Relaxed structures: CaFI on ZrNBr

In the stack, the two sheets are strained by up to about 3% to share a cell.

The stack (Br32Ca22F22I22N32Zr32), relaxed in r2SCAN+rVV10:
162
Lattice="12.8744 0 0 3.9139 13.935 0 0 0 30.0627" pbc="T T F"
Br 5.445 0.293 6.966
Br 8.908 1.164 6.966
Br 12.371 2.034 6.966
Br 2.96 2.905 6.966
Br 6.423 3.776 6.966
Br 9.886 4.646 6.966
Br 13.35 5.517 6.966
Br 3.938 6.388 6.965
Br 7.402 7.259 6.965
Br 10.865 8.131 6.965
Br 14.328 9.002 6.966
Br 4.917 9.873 6.965
Br 8.38 10.744 6.966
Br 11.843 11.615 6.965
Br 15.307 12.486 6.966
Br 5.895 13.357 6.966
Zr 0 0.001 8.96
Zr 3.463 0.872 8.961
Zr 6.926 1.742 8.96
Zr 10.389 2.613 8.961
Zr 0.978 3.483 8.96
Zr 4.442 4.354 8.96
Zr 7.905 5.225 8.959
Zr 11.368 6.097 8.959
Zr 1.956 6.967 8.958
Zr 5.42 7.839 8.958
Zr 8.883 8.709 8.958
Zr 12.347 9.58 8.958
Zr 2.936 10.451 8.958
Zr 6.399 11.323 8.959
Zr 9.862 12.194 8.958
Zr 13.325 13.066 8.96
N 10.888 0.59 9.413
N 1.476 1.459 9.413
N 4.94 2.331 9.413
N 8.403 3.2 9.413
N 11.866 4.072 9.412
N 2.454 4.942 9.411
N 5.917 5.814 9.411
N 9.38 6.684 9.41
N 12.844 7.556 9.41
N 3.433 8.426 9.409
N 6.896 9.299 9.41
N 10.359 10.169 9.41
N 13.823 11.041 9.41
N 4.411 11.912 9.411
N 7.874 12.784 9.411
N 11.338 13.654 9.412
N 4.446 4.346 11.149
N 7.909 5.216 11.147
N 11.372 6.09 11.146
N 1.961 6.96 11.144
N 5.425 7.831 11.145
N 8.888 8.699 11.145
N 12.353 9.571 11.145
N 2.941 10.441 11.145
N 6.405 11.315 11.145
N 9.867 12.186 11.145
N 13.33 13.059 11.148
N 3.918 13.929 11.149
N 3.468 0.865 11.151
N 6.931 1.734 11.152
N 10.394 2.605 11.152
N 0.983 3.474 11.15
Zr 10.892 0.582 11.602
Zr 1.481 1.451 11.603
Zr 4.944 2.325 11.604
Zr 8.406 3.194 11.602
Zr 11.871 4.067 11.599
Zr 2.458 4.936 11.598
Zr 5.923 5.808 11.598
Zr 9.385 6.677 11.598
Zr 12.849 7.55 11.598
Zr 3.437 8.418 11.597
Zr 6.902 9.291 11.596
Zr 10.365 10.16 11.595
Zr 13.829 11.033 11.595
Zr 4.417 11.902 11.597
Zr 7.88 12.775 11.598
Zr 11.343 13.644 11.6
Br 5.445 0.283 13.602
Br 8.909 1.156 13.608
Br 12.375 2.03 13.609
Br 2.963 2.903 13.605
Br 6.427 3.779 13.598
Br 9.887 4.652 13.587
Br 13.348 5.523 13.581
Br 3.932 6.389 13.581
Br 7.395 7.257 13.588
Br 10.862 8.126 13.593
Br 14.333 8.998 13.595
Br 4.928 9.868 13.588
Br 8.394 10.737 13.579
Br 11.852 11.603 13.575
Br 15.311 12.471 13.58
Br 5.895 13.342 13.591
I 2.245 0.81 17.255
I 6.11 2.069 17.251
I 9.978 3.329 17.256
I 13.85 4.595 17.264
I 4.849 5.866 17.264
I 8.715 7.136 17.255
I 12.573 8.403 17.25
I 3.554 9.67 17.254
I 7.417 10.94 17.264
I 11.288 12.211 17.27
I 15.163 13.481 17.265
Ca 8.681 0.805 18.9
Ca 12.547 2.07 18.899
Ca 3.54 3.335 18.899
Ca 7.408 4.602 18.898
Ca 11.275 5.87 18.899
Ca 2.267 7.137 18.899
Ca 6.133 8.404 18.9
Ca 10 9.67 18.9
Ca 13.868 10.937 18.9
Ca 4.86 12.205 18.899
Ca 8.728 13.474 18.9
F 0.311 0.171 20.146
F 6.747 0.172 20.146
F 4.178 1.436 20.146
F 10.614 1.437 20.146
F 1.608 2.703 20.145
F 8.044 2.704 20.145
F 5.474 3.97 20.144
F 11.91 3.971 20.144
F 2.904 5.237 20.146
F 9.34 5.236 20.143
F 6.773 6.505 20.146
F 13.209 6.505 20.143
F 4.2 7.771 20.145
F 10.638 7.771 20.147
F 8.068 9.037 20.143
F 14.504 9.038 20.146
F 5.496 10.303 20.146
F 11.934 10.303 20.143
F 9.363 11.571 20.147
F 15.801 11.571 20.144
F 6.794 12.839 20.143
F 13.232 12.837 20.146
Ca 2.244 0.803 21.391
Ca 6.11 2.07 21.391
Ca 9.976 3.337 21.391
Ca 13.845 4.603 21.391
Ca 4.838 5.87 21.391
Ca 8.705 7.136 21.392
Ca 12.571 8.404 21.392
Ca 3.563 9.671 21.392
Ca 7.43 10.938 21.391
Ca 11.298 12.205 21.391
Ca 15.166 13.472 21.391
I 8.68 0.803 23.036
I 12.548 2.07 23.036
I 3.54 3.337 23.036
I 7.407 4.603 23.036
I 11.274 5.871 23.036
I 2.267 7.137 23.036
I 6.134 8.404 23.036
I 10.001 9.671 23.036
I 13.868 10.938 23.036
I 4.861 12.204 23.036
I 8.727 13.471 23.036
